Relaxed structures from a DFT study of cyclo[CH2CH2CH2CH2CH2CH2CH2CH] adsorbed on Al/Ir-terminated IrAl(110)

They can include metastable forms and reference structures, such as a clean host or a free molecule. Learned potentials proposed many of the starting structures, and made any amorphous part.

A slab (Al32C8H15Ir32), relaxed in rev-vdW-DF2 with the first 32 atoms held:
87
Lattice="10.4141 0 0 -3.4714 9.8185 0 0 0 25" pbc="T T F"
Ir 0.868 1.227 6
Al 3.471 1.227 6
Ir 6.075 1.227 6
Al 8.678 1.227 6
Al 0 3.682 6
Ir 2.603 3.682 6
Al 5.207 3.682 6
Ir 7.81 3.682 6
Ir -0.868 6.136 6
Al 1.736 6.136 6
Ir 4.339 6.136 6
Al 6.943 6.136 6
Al -1.736 8.591 6
Ir 0.868 8.591 6
Al 3.471 8.591 6
Ir 6.075 8.591 6
Al 0 0 8.126
Ir 2.603 0 8.126
Al 5.207 0 8.126
Ir 7.81 0 8.126
Ir -0.868 2.455 8.126
Al 1.736 2.455 8.126
Ir 4.339 2.455 8.126
Al 6.943 2.455 8.126
Al -1.736 4.909 8.126
Ir 0.868 4.909 8.126
Al 3.471 4.909 8.126
Ir 6.075 4.909 8.126
Ir -2.603 7.364 8.126
Al 0 7.364 8.126
Ir 2.603 7.364 8.126
Al 5.207 7.364 8.126
Ir 0.877 1.218 10.205
Ir 6.043 1.251 10.205
Ir 2.635 3.662 10.205
Ir 7.811 3.682 10.198
Ir -0.867 6.134 10.193
Ir 4.34 6.137 10.198
Ir 0.855 8.599 10.204
Ir 6.071 8.591 10.194
Al 3.472 1.231 10.305
Al 8.674 1.228 10.269
Al 0.004 3.68 10.276
Al 5.21 3.686 10.326
Al 1.738 6.135 10.268
Al 6.945 6.139 10.261
Al -1.745 8.578 10.283
Al 3.469 8.596 10.276
Ir 7.808 0.013 12.272
Ir 9.548 2.444 12.281
Ir 0.879 4.91 12.268
Ir 6.112 4.957 12.286
Ir 7.792 7.337 12.281
Ir 2.595 7.363 12.278
Ir -0.879 9.804 12.304
Al 5.231 -0.001 12.456
Ir 4.325 2.446 12.459
Al 1.724 2.469 12.454
Al 6.951 2.472 12.472
Al -1.712 4.903 12.544
Al 3.491 4.927 12.474
Al -0.016 7.332 12.497
Al 5.194 7.385 12.546
Al 6.918 9.79 12.501
H 2.702 0.103 14.326
C 4.386 2.51 14.679
H 5.425 2.844 14.851
H 2.465 3.572 14.926
H 3.901 4.581 14.903
H 5.081 0.492 15.023
C 3.507 3.618 15.289
C 2.974 0.385 15.404
C 4.28 1.16 15.397
H 1.344 1.831 15.368
H -0.323 9.223 15.882
C 1.745 1.042 16.029
H 0.952 0.277 16.074
H 4.551 1.33 16.458
C 3.478 3.71 16.834
H 1.34 3.645 17.058
H 3.53 4.777 17.108
H 4.387 3.253 17.264
C 1.98 1.624 17.439
C 2.219 3.139 17.501
H 2.813 1.091 17.931
H 1.09 1.413 18.055
H 2.234 3.435 18.564

A slab (Al32C8H15Ir32), relaxed in rev-vdW-DF2 with the first 32 atoms held:
87
Lattice="10.4141 0 0 -3.4714 9.8185 0 0 0 25" pbc="T T F"
Ir 0.868 1.227 6
Al 3.471 1.227 6
Ir 6.075 1.227 6
Al 8.678 1.227 6
Al 0 3.682 6
Ir 2.603 3.682 6
Al 5.207 3.682 6
Ir 7.81 3.682 6
Ir -0.868 6.136 6
Al 1.736 6.136 6
Ir 4.339 6.136 6
Al 6.943 6.136 6
Al -1.736 8.591 6
Ir 0.868 8.591 6
Al 3.471 8.591 6
Ir 6.075 8.591 6
Al 0 0 8.126
Ir 2.603 0 8.126
Al 5.207 0 8.126
Ir 7.81 0 8.126
Ir -0.868 2.455 8.126
Al 1.736 2.455 8.126
Ir 4.339 2.455 8.126
Al 6.943 2.455 8.126
Al -1.736 4.909 8.126
Ir 0.868 4.909 8.126
Al 3.471 4.909 8.126
Ir 6.075 4.909 8.126
Ir -2.603 7.364 8.126
Al 0 7.364 8.126
Ir 2.603 7.364 8.126
Al 5.207 7.364 8.126
Ir 0.9 1.209 10.202
Ir 6.074 1.228 10.2
Ir 2.605 3.681 10.2
Ir 7.812 3.681 10.194
Ir -0.877 6.141 10.203
Ir 4.337 6.137 10.194
Ir 0.84 8.616 10.201
Ir 6.082 8.585 10.206
Al 3.476 1.234 10.317
Al 8.681 1.227 10.279
Al 0.002 3.678 10.268
Al 5.209 3.684 10.267
Al 1.736 6.14 10.277
Al 6.931 6.121 10.283
Al -1.737 8.591 10.3
Al 3.467 8.591 10.268
Ir -0.858 2.464 12.271
Ir 4.364 2.491 12.291
Ir 0.862 4.899 12.28
Ir 6.055 4.883 12.289
Ir 7.795 7.337 12.292
Ir 2.605 7.381 12.272
Ir 4.335 9.805 12.282
Al 0.033 7.346 12.435
Ir -0.9 9.787 12.437
Al 5.207 0.016 12.477
Al 10.389 0.028 12.454
Al 6.965 2.449 12.54
Al 1.746 2.455 12.483
Al 3.459 4.932 12.542
Al 8.659 4.883 12.52
Al 5.187 7.336 12.518
H -2.289 7.877 14.337
C -0.924 9.597 14.637
H 0.111 9.286 14.838
H 1.378 1.573 15.018
H 3.135 1.818 15.039
C -1.842 8.484 15.185
C 2.335 1.121 15.352
H -0.313 7.009 15.519
H -2.733 8.92 15.676
C -1.158 7.45 16.085
H -1.87 6.622 16.253
H 1.094 8.816 16.485
C 2.294 1.066 16.887
H 1.44 0.45 17.216
H 2.066 2.087 17.24
H 4.409 1.251 17.299
C 0.518 8.945 17.417
C -0.626 7.914 17.452
C 3.568 0.599 17.597
H -0.267 7.007 17.966
H -1.459 8.293 18.069
H 1.231 8.713 18.225
H 3.419 0.775 18.676

A slab (Al32C8H15Ir32), relaxed in rev-vdW-DF2 with the first 32 atoms held:
87
Lattice="10.4141 0 0 -3.4714 9.8185 0 0 0 25" pbc="T T F"
Ir 0.868 1.227 6
Al 3.471 1.227 6
Ir 6.075 1.227 6
Al 8.678 1.227 6
Al 0 3.682 6
Ir 2.603 3.682 6
Al 5.207 3.682 6
Ir 7.81 3.682 6
Ir -0.868 6.136 6
Al 1.736 6.136 6
Ir 4.339 6.136 6
Al 6.943 6.136 6
Al -1.736 8.591 6
Ir 0.868 8.591 6
Al 3.471 8.591 6
Ir 6.075 8.591 6
Al 0 0 8.126
Ir 2.603 0 8.126
Al 5.207 0 8.126
Ir 7.81 0 8.126
Ir -0.868 2.455 8.126
Al 1.736 2.455 8.126
Ir 4.339 2.455 8.126
Al 6.943 2.455 8.126
Al -1.736 4.909 8.126
Ir 0.868 4.909 8.126
Al 3.471 4.909 8.126
Ir 6.075 4.909 8.126
Ir -2.603 7.364 8.126
Al 0 7.364 8.126
Ir 2.603 7.364 8.126
Al 5.207 7.364 8.126
Ir 0.869 1.228 10.192
Ir 6.087 1.223 10.205
Ir 2.601 3.684 10.198
Ir 7.809 3.685 10.194
Ir -0.868 6.136 10.199
Ir 4.305 6.157 10.203
Ir 0.896 8.568 10.205
Ir 6.063 8.601 10.205
Al 3.474 1.226 10.274
Al 8.686 1.24 10.286
Al -0.003 3.68 10.264
Al 5.204 3.687 10.267
Al 1.73 6.131 10.325
Al 6.938 6.136 10.277
Al -1.733 8.59 10.266
Al 3.468 8.59 10.307
Ir 7.809 0.021 12.312
Ir -0.85 2.482 12.284
Ir 4.347 2.462 12.278
Ir 0.834 4.862 12.291
Ir 6.059 4.904 12.272
Ir -2.607 7.377 12.278
Ir -0.867 9.809 12.264
Al 5.188 0.013 12.448
Al 5.217 7.338 12.438
Al 0.024 0.03 12.49
Al 1.748 2.436 12.543
Al 6.96 2.488 12.511
Al 3.454 4.9 12.478
Al 8.652 4.917 12.547
Al -0.01 7.34 12.475
Ir 2.611 7.383 12.457
H 4.275 9.627 14.373
C 2.599 7.375 14.678
H 1.243 9.106 14.785
H 2.421 6.306 14.887
H 4.708 7.024 14.899
H 0.48 7.554 15.005
H 5.822 0.951 15.35
C 3.949 7.694 15.347
C 1.391 8.124 15.274
C 4.505 9.117 15.371
H 5.606 9.054 15.4
C 6.107 0.823 16.411
H 8.236 1.123 16.43
H 3.902 7.356 16.402
C 7.538 0.27 16.476
H 6.107 1.846 16.821
C 1.41 8.368 16.799
H 4.059 0.537 16.97
C 5.024 0.036 17.16
H 0.476 7.992 17.244
H 2.214 7.784 17.273
H 4.245 9.607 17.456
H 5.206 0.123 18.245

A slab (Al32C8H15Ir32), relaxed in rev-vdW-DF2 with the first 32 atoms held:
87
Lattice="10.4141 0 0 -3.4714 9.8185 0 0 0 25" pbc="T T F"
Ir 0.868 1.227 6
Al 3.471 1.227 6
Ir 6.075 1.227 6
Al 8.678 1.227 6
Al 0 3.682 6
Ir 2.603 3.682 6
Al 5.207 3.682 6
Ir 7.81 3.682 6
Ir -0.868 6.136 6
Al 1.736 6.136 6
Ir 4.339 6.136 6
Al 6.943 6.136 6
Al -1.736 8.591 6
Ir 0.868 8.591 6
Al 3.471 8.591 6
Ir 6.075 8.591 6
Al 0 0 8.126
Ir 2.603 0 8.126
Al 5.207 0 8.126
Ir 7.81 0 8.126
Ir -0.868 2.455 8.126
Al 1.736 2.455 8.126
Ir 4.339 2.455 8.126
Al 6.943 2.455 8.126
Al -1.736 4.909 8.126
Ir 0.868 4.909 8.126
Al 3.471 4.909 8.126
Ir 6.075 4.909 8.126
Ir -2.603 7.364 8.126
Al 0 7.364 8.126
Ir 2.603 7.364 8.126
Al 5.207 7.364 8.126
Ir 0.866 1.229 10.2
Ir 6.105 1.206 10.201
Ir 2.606 3.68 10.194
Ir 7.814 3.68 10.202
Ir -0.87 6.138 10.194
Ir 4.337 6.138 10.2
Ir 0.871 8.588 10.203
Ir 6.045 8.613 10.201
Al 3.476 1.226 10.274
Al 8.68 1.232 10.31
Al 0.007 3.691 10.273
Al 5.209 3.677 10.273
Al 1.729 6.127 10.274
Al 6.943 6.141 10.274
Al -1.74 8.591 10.273
Al 3.468 8.588 10.309
Ir -0.84 2.489 12.284
Ir 4.341 2.453 12.271
Ir 0.866 4.908 12.288
Ir 6.079 4.907 12.28
Ir 2.583 7.326 12.284
Ir 7.802 7.372 12.273
Ir -0.865 9.816 12.281
Ir 7.802 0.005 12.435
Al 0.011 0.001 12.46
Al 5.201 0.009 12.477
Al 1.756 2.465 12.534
Al 6.932 2.458 12.473
Al -1.732 4.936 12.53
Al 3.467 4.885 12.531
Al -0.022 7.351 12.53
Al 5.215 7.354 12.457
C 4.459 9.746 14.641
H 8.924 1.838 14.676
H 3.136 8.043 14.654
H 5.383 9.172 14.819
H 7.22 1.92 15.151
H 2.37 9.533 15.208
C 8.141 1.312 15.266
C 3.31 8.95 15.275
H 10.313 0.133 16.192
H 5.406 7.554 16.157
C 8.59 1.356 16.74
C 3.502 8.464 16.729
H 8.923 2.39 16.932
H 2.759 7.663 16.887
C 9.729 0.379 17.098
C 4.906 7.926 17.071
H 7.735 1.196 17.414
H 3.229 9.257 17.443
H 4.795 7.041 17.718
H 0.024 0.894 17.767
C 5.827 8.908 17.812
H 6.739 8.362 18.108
H 5.326 9.194 18.756

A slab (Al32C8H15Ir32), relaxed in rev-vdW-DF2 with the first 32 atoms held:
87
Lattice="10.4141 0 0 -3.4714 9.8185 0 0 0 25" pbc="T T F"
Ir 0.868 1.227 6
Al 3.471 1.227 6
Ir 6.075 1.227 6
Al 8.678 1.227 6
Al 0 3.682 6
Ir 2.603 3.682 6
Al 5.207 3.682 6
Ir 7.81 3.682 6
Ir -0.868 6.136 6
Al 1.736 6.136 6
Ir 4.339 6.136 6
Al 6.943 6.136 6
Al -1.736 8.591 6
Ir 0.868 8.591 6
Al 3.471 8.591 6
Ir 6.075 8.591 6
Al 0 0 8.126
Ir 2.603 0 8.126
Al 5.207 0 8.126
Ir 7.81 0 8.126
Ir -0.868 2.455 8.126
Al 1.736 2.455 8.126
Ir 4.339 2.455 8.126
Al 6.943 2.455 8.126
Al -1.736 4.909 8.126
Ir 0.868 4.909 8.126
Al 3.471 4.909 8.126
Ir 6.075 4.909 8.126
Ir -2.603 7.364 8.126
Al 0 7.364 8.126
Ir 2.603 7.364 8.126
Al 5.207 7.364 8.126
Ir 0.87 1.227 10.194
Ir 6.085 1.222 10.204
Ir 2.603 3.683 10.2
Ir 7.809 3.683 10.194
Ir -0.867 6.136 10.2
Ir 4.307 6.154 10.202
Ir 0.896 8.566 10.201
Ir 6.067 8.598 10.206
Al 3.471 1.224 10.278
Al 8.691 1.244 10.284
Al -0.001 3.681 10.267
Al 5.206 3.686 10.267
Al 1.731 6.13 10.318
Al 6.94 6.136 10.279
Al -1.731 8.591 10.267
Al 3.472 8.591 10.298
Ir 7.824 0.025 12.292
Ir -0.846 2.484 12.289
Ir 4.346 2.466 12.28
Ir 0.844 4.873 12.292
Ir 6.065 4.898 12.271
Ir -2.598 7.378 12.282
Ir -0.87 9.801 12.273
Al 5.171 0.02 12.434
Al 5.235 7.333 12.448
Ir 2.638 7.4 12.438
Al 0.02 0.029 12.515
Al 1.75 2.433 12.543
Al 6.964 2.481 12.518
Al 3.46 4.91 12.484
Al 8.656 4.917 12.541
Al 0.002 7.348 12.48
H 4.061 9.322 14.303
C 2.699 7.602 14.637
H 1.67 7.924 14.852
H 3.857 5.797 14.996
H 2.099 5.571 15.064
C 3.637 8.708 15.163
C 2.914 6.26 15.354
H 5.605 0.379 15.545
H 4.544 8.269 15.62
C 2.991 9.748 16.086
H 7.188 0.749 16.232
H 0.745 8.401 16.545
C 3.002 6.316 16.887
H 3.232 5.294 17.233
H 3.871 6.925 17.189
H 0.899 6.149 17.365
C 1.34 8.269 17.463
C 2.495 9.288 17.467
C 1.754 6.794 17.635
H 5.633 0.38 17.992
H 3.343 8.9 18.059
H 0.649 8.51 18.287
H 1.935 6.619 18.71
